Relaxed surfaces of Y2Pt4AlSi3 (P-4m2)

Miller indices refer to the conventional cell with roughly a = 4.2 Å, c = 10.1 Å. A slab's termination, or an adsorbate's site, needn't be the most stable one. Unless it was free, the lattice is the bulk crystal's, which may come from another functional.

A (001) slab (1 Al, 4 Pt, 3 Si and 2 Y atoms), relaxed in RPBE with the first 6 atoms held:
10
Lattice="4.206 0 0 0 4.206 0 0 0 24.2676" pbc="T T F"
Si 0 2.103 6.56
Pt 0 0 7.776
Pt 2.103 2.103 7.78
Si 2.103 0 9.075
Y 0 2.103 10.27
Pt 2.103 0 11.457
Si 0 0 12.791
Al 2.103 2.103 12.801
Pt 0 2.103 14.235
Y 2.103 0 15.056

A (001) slab with C added as an adsorbate (2 Al, 1 C, 8 Pt, 6 Si and 4 Y atoms), relaxed in RPBE with the first 12 atoms held:
21
Lattice="4.206 4.206 0 -4.206 4.206 0 0 0 24.2676" pbc="T T F"
Si 0 2.103 6.56
Si 0 6.309 6.56
Pt 0 0 7.776
Pt -2.103 2.103 7.78
Pt 2.103 2.103 7.78
Pt 0 4.206 7.776
Si -2.103 4.206 9.075
Si 2.103 4.206 9.075
Y 0 2.103 10.27
Y 0 6.309 10.27
Pt -2.103 4.206 11.457
Pt 2.103 4.206 11.457
Si 0 0 12.762
Al -2.103 2.103 12.806
Al 2.103 2.103 12.806
Si 0 4.206 12.813
Pt 0 2.123 14.266
Pt 0 6.289 14.266
C 0 0 14.755
Y -1.923 4.206 15.149
Y 1.923 4.206 15.149

A (001) slab with C added as an adsorbate (2 Al, 1 C, 8 Pt, 6 Si and 4 Y atoms), relaxed in RPBE with the first 12 atoms held:
21
Lattice="4.206 4.206 0 -4.206 4.206 0 0 0 24.2676" pbc="T T F"
Si 0 2.103 6.56
Si 0 6.309 6.56
Pt 0 0 7.776
Pt -2.103 2.103 7.78
Pt 2.103 2.103 7.78
Pt 0 4.206 7.776
Si -2.103 4.206 9.075
Si 2.103 4.206 9.075
Y 0 2.103 10.27
Y 0 6.309 10.27
Pt -2.103 4.206 11.457
Pt 2.103 4.206 11.457
Si 0 0 12.812
Al -2.103 2.103 12.801
Al 2.103 2.103 12.797
Si 0 4.206 12.812
Pt 0.038 2.103 14.251
Pt -0.038 6.309 14.251
C 2.103 2.103 14.986
Y -2.103 4.036 15.113
Y 2.103 4.376 15.113

A (001) slab with O added as an adsorbate (2 Al, 1 O, 8 Pt, 6 Si and 4 Y atoms), relaxed in RPBE with the first 12 atoms held:
21
Lattice="4.206 4.206 0 -4.206 4.206 0 0 0 24.2676" pbc="T T F"
Si 0 2.103 6.56
Si 0 6.309 6.56
Pt 0 0 7.776
Pt -2.103 2.103 7.78
Pt 2.103 2.103 7.78
Pt 0 4.206 7.776
Si -2.103 4.206 9.075
Si 2.103 4.206 9.075
Y 0 2.103 10.27
Y 0 6.309 10.27
Pt -2.103 4.206 11.457
Pt 2.103 4.206 11.457
Si 0 0 12.776
Al -2.103 2.103 12.818
Al 2.103 2.103 12.818
Si 0 4.207 12.81
Pt 0 2.188 14.123
Pt 0 6.227 14.123
Y -2.474 4.208 15.271
Y 2.471 4.208 15.27
O -0.002 0.008 16.414

A (001) slab (2 Al, 8 Pt, 6 Si and 4 Y atoms), relaxed in RPBE with the first 12 atoms held:
20
Lattice="4.206 4.206 0 -4.206 4.206 0 0 0 24.2676" pbc="T T F"
Si 0 2.103 6.56
Si 0 6.309 6.56
Pt 0 0 7.776
Pt -2.103 2.103 7.78
Pt 2.103 2.103 7.78
Pt 0 4.206 7.776
Si -2.103 4.206 9.075
Si 2.103 4.206 9.075
Y 0 2.103 10.27
Y 0 6.309 10.27
Pt -2.103 4.206 11.457
Pt 2.103 4.206 11.457
Si 0 0 12.797
Al -2.103 2.103 12.8
Al 2.103 2.103 12.8
Si 0 4.206 12.799
Pt 0 2.103 14.236
Pt 0 6.309 14.236
Y -2.105 4.206 15.061
Y 2.105 4.206 15.061
